Relaxed structures from a DFT study of Mo substituting for Si at the coincidence interface of tetragonal MoSi2(110) with TiN(001)

They can include metastable forms and reference structures, such as a clean host or a free molecule. Learned potentials proposed many of the starting structures, and made any amorphous part.

A periodic cell (Mo37N48Si71Ti48), relaxed in r2SCAN with the first 42 atoms held:
204
Lattice="9.0347 0 0 -2.2909 11.755 0 0 0 22.8702" pbc="T T T"
N 0.234 2.967 19.016
N 0.354 5.9 19.038
N 3.402 5.889 19.049
N 6.381 5.885 19.012
N 0.542 8.801 19.038
N 3.549 8.817 19.012
N 6.528 8.812 19.049
N 0.661 11.735 19.016
Ti 1.741 4.432 19.087
Ti 7.868 4.49 19.138
Ti 1.939 7.335 19.089
Ti -1.043 7.367 19.089
Ti 2.062 10.212 19.138
Ti -0.845 10.27 19.087
N 3.169 2.986 19.243
N 6.285 2.974 19.232
Ti 4.832 4.366 19.161
Ti 5.098 10.336 19.161
N -2.274 11.716 19.243
N 3.646 11.728 19.232
Ti 4.453 1.367 19.298
Ti 7.768 1.58 19.298
Ti 4.965 7.351 19.362
Ti 1.593 1.473 19.489
Mo 2.753 3.388 21.63
Mo -1.858 11.313 21.63
Si 2.808 0.728 21.701
Si 0.378 2.219 21.701
Mo 7.155 3.436 21.716
Si 0.463 4.779 21.66
Si 2.681 6.054 21.713
Si 7.207 6.079 21.724
Si 2.723 8.623 21.724
Si 7.25 8.648 21.713
Si 0.433 9.923 21.66
Mo 2.775 11.266 21.716
Si 7.232 0.849 21.844
Si 4.989 2.098 21.844
Si 4.942 4.861 21.774
Si 4.988 9.841 21.774
Mo 0.448 7.351 21.876
Mo 4.965 7.351 21.97
Si 1.562 0.203 1.061
Si 6.085 0.184 1.121
Mo 3.818 1.5 1.092
Mo 8.361 1.529 1.092
Si 1.585 2.824 1.064
Si 6.095 2.843 1.121
Si -0.712 4.135 1.072
Si 3.796 4.112 1.073
Mo 1.557 5.402 1.126
Si -0.696 6.74 1.118
Si 1.55 8.043 1.117
Mo -0.701 9.381 1.12
Si 1.567 10.644 1.073
Si 6.095 10.669 1.07
Mo 6.082 5.402 1.156
Si 3.798 6.741 1.163
Si 6.092 8.042 1.162
Mo 3.81 9.379 1.152
Si 2.693 0.898 3.37
Si 7.22 0.908 3.37
Si 0.418 2.201 3.37
Si 4.926 2.192 3.371
Mo 2.678 3.497 3.365
Mo 7.202 3.495 3.371
Si 0.423 4.816 3.365
Si 4.94 4.819 3.374
Si 2.651 6.108 3.378
Si 7.178 6.116 3.38
Mo 0.409 7.427 3.383
Mo 4.928 7.428 3.391
Si 2.676 8.737 3.379
Si 7.202 8.746 3.381
Si 0.394 10.037 3.365
Si 4.917 10.034 3.366
Mo -1.857 11.357 3.359
Mo 2.653 11.356 3.367
Si 1.535 0.279 5.625
Si 6.053 0.274 5.617
Mo 3.792 1.586 5.631
Mo 8.324 1.58 5.633
Si 1.542 2.894 5.631
Si 6.06 2.899 5.625
Si -0.741 4.194 5.622
Si 3.771 4.185 5.627
Mo 1.521 5.497 5.634
Mo 6.045 5.497 5.627
Si -0.728 6.816 5.641
Si 3.79 6.813 5.628
Si 1.501 8.11 5.643
Si 6.032 8.107 5.641
Mo -0.746 9.437 5.637
Mo 3.775 9.431 5.619
Si 1.522 10.731 5.62
Si 6.05 10.741 5.618
Si 2.674 0.969 7.92
Si 7.195 0.993 7.886
Si 0.38 2.279 7.93
Si 4.891 2.259 7.897
Mo 7.167 3.549 7.866
Mo 2.65 3.554 7.907
Si 0.381 4.898 7.89
Si 4.89 4.895 7.859
Si 2.627 6.184 7.902
Si 7.179 6.208 7.94
Mo 0.364 7.521 7.882
Mo 4.88 7.504 7.855
Si 2.626 8.801 7.879
Si 7.176 8.812 7.94
Si 0.346 10.108 7.914
Si 4.888 10.099 7.851
Mo -1.88 11.439 7.917
Mo 2.614 11.434 7.862
Si 6.049 0.277 10.012
Mo 1.442 5.573 10.042
Mo 6.011 5.601 9.989
Mo 3.745 9.487 9.983
Si 6.008 3.051 10.059
Si -0.791 4.36 10.101
Si 3.712 6.943 10.143
Si 1.449 8.154 10.145
Si 5.964 8.187 10.093
Si 1.547 10.74 10.071
Si 5.976 10.805 10.071
Si 1.483 0.455 10.171
Mo 3.848 1.603 10.185
Mo 8.229 1.668 10.233
Si 1.535 2.965 10.197
Si 3.738 4.233 10.173
Mo -0.792 9.621 10.28
Mo -0.844 6.942 10.737
Ti 3.451 5.765 12.42
Ti 0.642 11.682 12.412
Ti -2.202 11.718 12.508
N 4.574 1.395 12.634
N 7.698 1.443 12.61
N -0.859 10.14 12.643
Ti 0.233 2.898 12.723
Ti 3.183 2.899 12.748
Ti 6.293 2.886 12.725
Ti 3.555 8.638 12.712
Ti 6.538 8.771 12.718
Ti 3.621 11.586 12.667
N 1.816 4.373 12.825
Ti 6.378 5.771 12.833
N -1.02 7.239 12.769
Ti 0.626 8.762 12.802
N 2.112 10.211 12.805
N 5.183 10.247 12.809
N 1.613 1.407 12.858
N 4.822 4.322 12.875
N 7.823 4.315 12.875
Ti 0.458 5.784 12.861
N 2.037 7.26 12.864
N 5 7.272 12.855
Ti 1.611 1.413 14.841
Ti 7.634 1.395 14.846
Ti -1.043 7.301 14.831
N 0.554 8.771 14.838
N 3.57 8.785 14.841
N 6.577 8.778 14.819
Ti 2.163 10.267 14.85
N -2.278 11.71 14.833
N 0.722 11.71 14.842
N 3.74 11.72 14.844
Ti 4.611 1.41 14.851
N 0.206 2.879 14.856
N 3.209 2.88 14.874
N 6.214 2.867 14.868
Ti 7.8 4.332 14.911
Ti 1.819 4.37 14.926
Ti 4.8 4.354 14.911
N 0.385 5.835 14.889
N 3.401 5.82 14.894
N 6.398 5.823 14.874
Ti 2.012 7.3 14.909
Ti 4.967 7.283 14.867
Ti -0.869 10.269 14.868
Ti 5.142 10.254 14.851
Ti 3.017 0.014 17.016
N 1.598 1.444 17.025
Ti 0.177 2.877 17.006
Ti 3.199 2.901 17.021
N 1.8 4.386 17.034
N 7.812 4.378 17.046
Ti 0.381 5.863 16.973
Ti 3.428 5.877 17.045
Ti 6.375 5.863 16.994
N -1.049 7.339 16.989
N 1.968 7.324 17.018
N 4.977 7.332 17.024
Ti 0.544 8.813 16.955
Ti 3.573 8.782 17.001
Ti 6.527 8.792 17.001
N -0.883 10.269 16.988
N 2.13 10.276 17.021
N 5.152 10.284 17.039
Ti 3.727 11.744 17.018
Ti -2.282 11.754 17.034
N 4.611 1.447 17.068
N 7.625 1.438 17.059
Ti 6.218 2.886 17.054
N 4.8 4.366 17.067

A periodic cell (Mo37N48Si71Ti48), relaxed in r2SCAN with the first 42 atoms held:
204
Lattice="9.0347 0 0 -2.2909 11.755 0 0 0 22.8702" pbc="T T T"
N 0.234 2.967 19.016
N 0.354 5.9 19.038
N 3.402 5.889 19.049
N 6.381 5.885 19.012
N 0.542 8.801 19.038
N 3.549 8.817 19.012
N 6.528 8.812 19.049
N 0.661 11.735 19.016
Ti 1.741 4.432 19.087
Ti 7.868 4.49 19.138
Ti 1.939 7.335 19.089
Ti -1.043 7.367 19.089
Ti 2.062 10.212 19.138
Ti -0.845 10.27 19.087
N 3.169 2.986 19.243
N 6.285 2.974 19.232
Ti 4.832 4.366 19.161
Ti 5.098 10.336 19.161
N -2.274 11.716 19.243
N 3.646 11.728 19.232
Ti 4.453 1.367 19.298
Ti 7.768 1.58 19.298
Ti 4.965 7.351 19.362
Ti 1.593 1.473 19.489
Mo 2.753 3.388 21.63
Mo -1.858 11.313 21.63
Si 2.808 0.728 21.701
Si 0.378 2.219 21.701
Mo 7.155 3.436 21.716
Si 0.463 4.779 21.66
Si 2.681 6.054 21.713
Si 7.207 6.079 21.724
Si 2.723 8.623 21.724
Si 7.25 8.648 21.713
Si 0.433 9.923 21.66
Mo 2.775 11.266 21.716
Si 7.232 0.849 21.844
Si 4.989 2.098 21.844
Si 4.942 4.861 21.774
Si 4.988 9.841 21.774
Mo 0.448 7.351 21.876
Mo 4.965 7.351 21.97
Si 1.559 0.204 1.062
Si 6.083 0.185 1.121
Mo 3.816 1.501 1.091
Mo 8.358 1.53 1.092
Si 1.582 2.825 1.065
Si 6.092 2.843 1.122
Si -0.714 4.135 1.074
Si 3.792 4.113 1.074
Mo 1.554 5.402 1.124
Si -0.699 6.739 1.117
Si 1.548 8.043 1.116
Mo -0.704 9.381 1.119
Si 1.565 10.645 1.072
Si 6.093 10.67 1.07
Mo 6.079 5.402 1.155
Si 3.794 6.741 1.163
Si 6.089 8.043 1.162
Mo 3.807 9.379 1.15
Si 2.688 0.9 3.37
Si 7.216 0.909 3.371
Si 0.414 2.203 3.373
Si 4.923 2.193 3.374
Mo 2.673 3.497 3.362
Mo 7.198 3.497 3.371
Si 0.419 4.816 3.365
Si 4.934 4.818 3.37
Si 2.646 6.108 3.383
Si 7.173 6.115 3.38
Mo 0.404 7.429 3.378
Mo 4.923 7.429 3.39
Si 2.672 8.739 3.376
Si 7.198 8.747 3.381
Si 0.389 10.038 3.364
Si 4.913 10.036 3.365
Mo -1.862 11.358 3.357
Mo 2.649 11.356 3.365
Si 1.528 0.279 5.625
Si 6.045 0.275 5.613
Mo 3.784 1.585 5.626
Mo 8.317 1.58 5.633
Si 1.532 2.898 5.639
Si 6.056 2.901 5.637
Si -0.744 4.193 5.628
Si 3.761 4.186 5.626
Mo 1.513 5.498 5.63
Mo 6.036 5.499 5.624
Si -0.731 6.815 5.634
Si 3.783 6.815 5.634
Si 1.499 8.111 5.626
Si 6.024 8.113 5.637
Mo -0.753 9.437 5.632
Mo 3.768 9.433 5.619
Si 1.514 10.733 5.62
Si 6.044 10.742 5.621
Si 2.665 0.972 7.923
Si 7.187 0.984 7.882
Si 0.36 2.284 7.942
Si 4.879 2.263 7.883
Mo 2.639 3.55 7.9
Mo 7.155 3.558 7.863
Si 0.335 4.872 7.946
Si 4.866 4.896 7.87
Si 2.607 6.187 7.889
Si 7.139 6.184 7.884
Mo 0.354 7.536 7.865
Mo 4.872 7.51 7.861
Si 2.624 8.806 7.88
Si 7.153 8.819 7.938
Si 0.341 10.107 7.91
Si 4.883 10.098 7.854
Mo -1.88 11.428 7.918
Mo 2.604 11.434 7.859
Si 6.04 0.276 10.008
Si 6.001 3.032 10.017
Mo 1.407 5.572 10.02
Mo 5.97 5.591 9.994
Mo 3.749 9.501 9.989
Si -0.793 6.909 10.122
Si 3.702 6.959 10.147
Si 1.555 10.736 10.083
Si 5.988 10.779 10.08
Si 1.49 0.44 10.171
Mo 3.849 1.626 10.188
Mo 8.232 1.622 10.217
Si 1.446 2.995 10.177
Si 3.691 4.252 10.171
Si 1.467 8.161 10.158
Si 5.976 8.154 10.151
Mo -0.776 9.551 10.26
Mo 8.142 4.358 10.724
Ti 3.454 5.765 12.41
Ti 0.649 11.667 12.44
Ti -2.207 11.693 12.498
N 4.585 1.402 12.639
N -0.858 10.138 12.64
N 7.685 1.418 12.665
Ti 6.207 2.824 12.7
Ti 6.455 5.866 12.737
Ti 3.541 8.642 12.691
Ti 3.656 11.583 12.689
Ti 0.277 2.863 12.796
Ti 3.194 2.905 12.775
N 7.872 4.348 12.756
Ti 0.484 5.867 12.821
N 2.025 7.265 12.821
Ti 0.588 8.741 12.811
Ti 6.577 8.786 12.761
N 2.118 10.206 12.818
N 5.185 10.248 12.803
N 1.623 1.401 12.858
N 4.828 4.306 12.865
N 1.842 4.361 12.911
N -1.038 7.269 12.855
N 4.996 7.287 12.867
Ti 7.627 1.384 14.833
N 6.225 2.876 14.844
Ti 7.821 4.351 14.815
Ti 4.985 7.286 14.85
N 0.558 8.777 14.845
N 3.571 8.78 14.843
N 6.575 8.783 14.844
Ti 2.164 10.269 14.849
N -2.276 11.708 14.848
N 0.725 11.706 14.844
N 3.738 11.713 14.849
Ti 1.617 1.404 14.854
Ti 4.618 1.405 14.879
N 0.204 2.884 14.872
N 3.217 2.88 14.889
Ti 1.836 4.381 14.922
Ti 4.811 4.367 14.885
N 0.388 5.831 14.87
N 3.41 5.826 14.888
N 6.402 5.82 14.851
Ti -1.044 7.303 14.903
Ti 2.006 7.293 14.909
Ti 5.14 10.249 14.861
Ti -0.871 10.265 14.891
Ti 0.005 -0.001 17.046
Ti 3.021 0.019 17.016
N 1.599 1.445 17.03
Ti 0.175 2.875 17.001
Ti 3.206 2.907 17.029
N 1.802 4.388 17.039
N 7.811 4.38 17.011
Ti 0.378 5.854 16.971
Ti 3.436 5.882 17.043
Ti 6.376 5.856 17.006
N -1.048 7.337 17.014
N 1.972 7.325 17.018
N 4.975 7.329 17.018
Ti 0.549 8.811 16.957
Ti 3.573 8.784 17.008
Ti 6.526 8.784 17.001
N -0.881 10.271 16.996
N 2.133 10.274 17.023
N 5.15 10.284 17.044
Ti 3.727 11.747 17.021
N 7.625 1.442 17.058
N 4.614 1.452 17.073
Ti 6.224 2.894 17.058
N 4.807 4.369 17.057

A periodic cell (Mo37N48Si71Ti48), relaxed in r2SCAN with the first 42 atoms held:
204
Lattice="9.0347 0 0 -2.2909 11.755 0 0 0 22.8702" pbc="T T T"
N 0.234 2.967 19.016
N 0.354 5.9 19.038
N 3.402 5.889 19.049
N 6.381 5.885 19.012
N 0.542 8.801 19.038
N 3.549 8.817 19.012
N 6.528 8.812 19.049
N 0.661 11.735 19.016
Ti 1.741 4.432 19.087
Ti 7.868 4.49 19.138
Ti 1.939 7.335 19.089
Ti -1.043 7.367 19.089
Ti 2.062 10.212 19.138
Ti -0.845 10.27 19.087
N 3.169 2.986 19.243
N 6.285 2.974 19.232
Ti 4.832 4.366 19.161
Ti 5.098 10.336 19.161
N -2.274 11.716 19.243
N 3.646 11.728 19.232
Ti 4.453 1.367 19.298
Ti 7.768 1.58 19.298
Ti 4.965 7.351 19.362
Ti 1.593 1.473 19.489
Mo 2.753 3.388 21.63
Mo -1.858 11.313 21.63
Si 2.808 0.728 21.701
Si 0.378 2.219 21.701
Mo 7.155 3.436 21.716
Si 0.463 4.779 21.66
Si 2.681 6.054 21.713
Si 7.207 6.079 21.724
Si 2.723 8.623 21.724
Si 7.25 8.648 21.713
Si 0.433 9.923 21.66
Mo 2.775 11.266 21.716
Si 7.232 0.849 21.844
Si 4.989 2.098 21.844
Si 4.942 4.861 21.774
Si 4.988 9.841 21.774
Mo 0.448 7.351 21.876
Mo 4.965 7.351 21.97
Si 1.556 0.138 1.064
Si 6.08 0.119 1.122
Mo 3.815 1.435 1.091
Mo 8.357 1.464 1.095
Si 1.579 2.759 1.063
Si 6.09 2.778 1.122
Si 3.789 4.05 1.07
Si -0.719 4.073 1.073
Mo 1.549 5.336 1.123
Si -0.702 6.674 1.113
Si 1.543 7.977 1.123
Mo -0.709 9.315 1.126
Si 1.56 10.582 1.074
Si 6.089 10.605 1.074
Mo 6.072 5.337 1.156
Si 3.792 6.675 1.158
Si 6.085 7.976 1.172
Mo 3.8 9.314 1.154
Si 2.679 0.774 3.367
Si 7.207 0.784 3.372
Si 0.404 2.077 3.375
Si 4.913 2.068 3.372
Mo 2.664 3.374 3.361
Mo 7.189 3.374 3.372
Si 0.409 4.692 3.361
Si 4.925 4.696 3.368
Si 2.638 5.984 3.384
Si 7.163 5.992 3.387
Mo 0.393 7.3 3.384
Mo 4.913 7.302 3.396
Si 2.662 8.614 3.376
Si 7.187 8.621 3.384
Si 0.377 9.912 3.374
Si 4.903 9.911 3.374
Mo -1.873 11.234 3.365
Mo 2.638 11.234 3.37
Si 1.513 0.092 5.636
Si 6.035 0.091 5.623
Mo 3.77 1.411 5.63
Mo 8.301 1.406 5.637
Si 1.522 2.709 5.625
Si 6.046 2.718 5.621
Si -0.757 4.013 5.63
Si 3.753 4.003 5.619
Mo 1.501 5.307 5.637
Mo 6.026 5.311 5.636
Si -0.753 6.634 5.648
Si 3.769 6.636 5.643
Si 1.476 7.923 5.63
Mo -0.766 9.243 5.642
Mo 3.752 9.246 5.622
Si 1.5 10.55 5.615
Si 6.032 10.555 5.63
Si 6.009 7.931 5.654
Si 2.572 8.571 7.846
Mo 2.588 11.211 7.844
Si 2.647 0.722 7.916
Si 7.174 0.743 7.897
Si 0.354 2.026 7.937
Si 4.873 2.016 7.876
Mo 2.61 3.316 7.909
Mo 7.157 3.325 7.89
Si 0.366 4.649 7.928
Si 4.873 4.659 7.86
Si 2.571 5.932 7.888
Si 7.097 5.969 7.939
Mo 0.339 7.242 7.895
Mo 4.845 7.248 7.861
Si 0.32 9.863 7.902
Si 4.872 9.853 7.861
Mo -1.914 11.21 7.908
Si 7.094 8.548 8.006
Mo 3.683 9.218 9.945
Si 5.993 2.711 10.022
Si 3.608 6.65 10.018
Si 3.738 11.73 10.019
Si 3.745 3.937 10.061
Si 8.178 4.038 10.15
Mo 5.948 5.256 10.072
Mo -0.821 9.23 10.103
Si 5.976 10.441 10.138
Si 1.48 10.485 10.103
Si 1.478 0.064 10.194
Mo 3.833 1.346 10.178
Si 1.56 2.582 10.168
Mo 1.478 5.24 10.204
Si -0.855 6.645 10.199
Si 1.393 7.904 10.188
Mo 8.215 1.368 10.25
Mo 5.719 7.81 10.782
Ti 0.299 3.058 12.418
N 4.609 1.507 12.612
N 7.724 1.54 12.615
Ti 3.155 2.938 12.623
Ti 6.399 3.099 12.602
Ti 3.458 5.865 12.629
Ti 3.012 0.01 12.67
Ti 6.03 0.027 12.712
Ti 0.116 0.093 12.727
N 1.846 4.547 12.66
N 5.147 7.489 12.748
Ti 3.602 8.856 12.716
N 4.896 4.481 12.756
N 7.925 4.51 12.823
Ti 0.443 5.994 12.83
Ti 6.578 6.009 12.812
N 2.085 7.435 12.83
Ti 0.628 8.882 12.829
N -0.796 10.324 12.808
N 2.197 10.346 12.832
N 1.631 1.539 12.854
N -0.937 7.435 12.908
Ti 6.736 9.01 12.89
N 5.236 10.407 12.886
N 3.058 0.066 14.842
Ti 1.643 1.549 14.845
Ti 4.654 1.537 14.822
N 0.238 2.992 14.846
N 3.243 2.989 14.818
N 6.253 2.978 14.835
Ti 4.849 4.436 14.83
N 3.445 5.919 14.804
Ti 5.029 7.405 14.792
N 3.616 8.882 14.848
N 0.05 0.073 14.883
N 6.065 0.076 14.853
Ti 7.658 1.523 14.859
Ti 1.842 4.447 14.891
Ti 7.84 4.412 14.86
N 0.432 5.925 14.864
N 6.441 5.921 14.866
Ti -0.992 7.399 14.939
Ti 2.054 7.401 14.895
N 0.609 8.876 14.877
N 6.61 8.88 14.927
Ti -0.822 10.365 14.94
Ti 2.213 10.36 14.888
Ti 5.176 10.361 14.909
Ti 0.032 0.061 17.034
Ti 3.041 0.07 17.013
Ti 6.035 0.057 17.039
N 1.62 1.502 17.023
Ti 0.195 2.927 17.017
Ti 6.234 2.947 17.045
Ti 3.226 2.955 17.003
N 1.815 4.429 17.001
N 4.817 4.416 17.027
N 7.83 4.425 17.02
Ti 0.401 5.9 16.963
Ti 3.441 5.912 17.011
Ti 6.382 5.902 16.998
N -1.034 7.376 17.033
N 1.987 7.362 17.011
N 4.991 7.372 16.98
Ti 0.566 8.85 16.975
Ti 3.58 8.819 17.01
Ti 6.536 8.828 17.02
N -0.865 10.32 17.033
N 2.154 10.324 17.033
N 4.63 1.505 17.059
N 7.643 1.496 17.063
N 5.162 10.334 17.064

A periodic cell (Mo37N48Si71Ti48), relaxed in r2SCAN with the first 42 atoms held:
204
Lattice="9.0347 0 0 -2.2909 11.755 0 0 0 22.8702" pbc="T T T"
N 0.234 2.967 19.016
N 0.354 5.9 19.038
N 3.402 5.889 19.049
N 6.381 5.885 19.012
N 0.542 8.801 19.038
N 3.549 8.817 19.012
N 6.528 8.812 19.049
N 0.661 11.735 19.016
Ti 1.741 4.432 19.087
Ti 7.868 4.49 19.138
Ti 1.939 7.335 19.089
Ti -1.043 7.367 19.089
Ti 2.062 10.212 19.138
Ti -0.845 10.27 19.087
N 3.169 2.986 19.243
N 6.285 2.974 19.232
Ti 4.832 4.366 19.161
Ti 5.098 10.336 19.161
N -2.274 11.716 19.243
N 3.646 11.728 19.232
Ti 4.453 1.367 19.298
Ti 7.768 1.58 19.298
Ti 4.965 7.351 19.362
Ti 1.593 1.473 19.489
Mo 2.753 3.388 21.63
Mo -1.858 11.313 21.63
Si 2.808 0.728 21.701
Si 0.378 2.219 21.701
Mo 7.155 3.436 21.716
Si 0.463 4.779 21.66
Si 2.681 6.054 21.713
Si 7.207 6.079 21.724
Si 2.723 8.623 21.724
Si 7.25 8.648 21.713
Si 0.433 9.923 21.66
Mo 2.775 11.266 21.716
Si 7.232 0.849 21.844
Si 4.989 2.098 21.844
Si 4.942 4.861 21.774
Si 4.988 9.841 21.774
Mo 0.448 7.351 21.876
Mo 4.965 7.351 21.97
Si 1.602 0.184 1.065
Si 6.126 0.165 1.124
Mo 3.859 1.479 1.096
Mo 8.402 1.508 1.092
Si 1.626 2.805 1.065
Si 6.136 2.823 1.123
Si -0.67 4.115 1.072
Si 3.836 4.092 1.075
Mo 1.6 5.383 1.125
Si -0.654 6.721 1.121
Si 1.593 8.025 1.113
Mo -0.658 9.362 1.124
Si 1.609 10.626 1.075
Si 6.137 10.649 1.072
Mo 6.125 5.384 1.154
Si 3.84 6.723 1.169
Si 6.134 8.024 1.158
Mo 3.853 9.361 1.156
Si 2.773 0.862 3.378
Si 7.3 0.872 3.377
Si 0.5 2.166 3.372
Si 5.005 2.155 3.375
Mo 2.759 3.461 3.367
Mo 7.283 3.46 3.369
Si 0.508 4.781 3.365
Si 5.017 4.782 3.37
Si 2.734 6.074 3.38
Si 7.257 6.08 3.379
Mo 0.492 7.394 3.383
Mo 5.008 7.394 3.393
Si 2.758 8.704 3.386
Si 7.283 8.713 3.383
Si 0.474 10.004 3.368
Si 4.996 10 3.37
Mo -1.778 11.321 3.365
Mo 2.732 11.32 3.374
Si 1.649 0.228 5.634
Si 6.163 0.216 5.625
Mo 3.909 1.528 5.64
Mo 8.44 1.525 5.633
Si 6.176 2.846 5.625
Si -0.616 4.141 5.606
Si 3.89 4.133 5.633
Mo 1.647 5.45 5.636
Mo 6.161 5.443 5.62
Si -0.6 6.771 5.627
Si 3.913 6.761 5.641
Si 1.627 8.061 5.639
Si 6.149 8.06 5.635
Mo -0.626 9.386 5.647
Mo 3.889 9.38 5.634
Si 1.636 10.679 5.635
Si 6.164 10.689 5.631
Si 1.666 2.844 5.656
Mo 7.335 3.483 7.836
Si 7.32 6.128 7.816
Si 7.338 0.915 7.878
Si 0.538 2.22 7.938
Si 5.016 2.185 7.888
Mo 2.803 3.489 7.909
Si 0.553 4.824 7.892
Si 5.017 4.811 7.908
Si 2.787 6.109 7.913
Mo 0.518 7.447 7.892
Mo 5.061 7.442 7.859
Si 2.79 8.727 7.916
Si -1.707 8.754 7.947
Si 0.501 10.043 7.935
Si 5.036 10.017 7.875
Mo -1.735 11.376 7.928
Mo 2.761 11.353 7.892
Si 2.823 0.907 7.954
Mo 6.218 5.458 9.934
Si 6.234 0.185 10.024
Si 6.178 2.904 9.951
Si -0.577 4.214 10.085
Mo 1.696 5.487 10.063
Si 3.913 6.807 10.126
Si 6.213 8 10.135
Mo 3.945 9.38 10.055
Si 6.157 10.725 10.087
Si 1.61 0.378 10.168
Mo 8.362 1.609 10.192
Si 1.815 2.925 10.234
Si -0.546 6.795 10.19
Si 1.645 8.081 10.217
Mo -0.604 9.473 10.227
Si 1.736 10.639 10.157
Mo 4.027 1.504 10.281
Mo 4.146 4.292 10.739
Ti 0.585 11.621 12.412
N 4.481 1.378 12.643
N 7.624 1.459 12.613
Ti 6.256 2.958 12.575
Ti 6.45 8.828 12.612
Ti 3.515 11.589 12.606
Ti -2.26 11.747 12.628
Ti 0.168 2.93 12.73
Ti 6.357 5.927 12.73
N -0.937 10.15 12.656
Ti 3.008 2.796 12.845
N 4.643 4.303 12.764
N 7.748 4.374 12.796
Ti 0.293 5.805 12.825
Ti 3.253 5.835 12.834
N 1.891 7.291 12.819
Ti 0.491 8.729 12.822
Ti 3.444 8.696 12.757
N 2.019 10.196 12.827
N 5.074 10.266 12.812
N 1.544 1.386 12.858
N 1.692 4.373 12.881
N -1.155 7.281 12.854
N 4.889 7.294 12.857
Ti 4.574 1.427 14.838
Ti 7.545 1.407 14.825
N 6.16 2.886 14.818
Ti 4.747 4.343 14.811
N 6.321 5.825 14.837
N 6.505 8.8 14.836
Ti 5.09 10.268 14.84
N 3.685 11.731 14.843
N 6.691 11.72 14.835
Ti 1.547 1.399 14.866
N 0.126 2.884 14.853
N 3.143 2.887 14.907
Ti 1.74 4.372 14.926
Ti 7.724 4.356 14.882
N 0.305 5.84 14.87
N 3.331 5.829 14.897
Ti -1.131 7.316 14.903
Ti 1.905 7.316 14.919
Ti 4.939 7.327 14.861
N 0.482 8.783 14.859
N 3.5 8.795 14.852
Ti -0.947 10.242 14.89
Ti 2.11 10.303 14.867
N 0.664 11.709 14.859
Ti 2.991 0.023 17.021
Ti 5.985 0.003 17.048
Ti 9.007 0.006 17.015
N 1.568 1.447 17.034
Ti 0.138 2.88 17.002
Ti 3.156 2.89 17.017
N 1.764 4.387 17.035
N 4.775 4.371 17.027
N 7.777 4.381 17.031
Ti 0.333 5.853 16.974
Ti 3.407 5.886 17.011
Ti 6.352 5.874 17.001
N -1.084 7.342 17.011
N 1.936 7.328 17.023
N 4.945 7.334 17.021
Ti 0.511 8.808 16.958
Ti 3.547 8.799 17.003
Ti 6.487 8.785 17.026
N -0.914 10.276 17.001
N 2.103 10.279 17.023
N 5.12 10.294 17.04
N 7.588 1.447 17.053
N 4.584 1.457 17.057
Ti 6.198 2.903 17.067
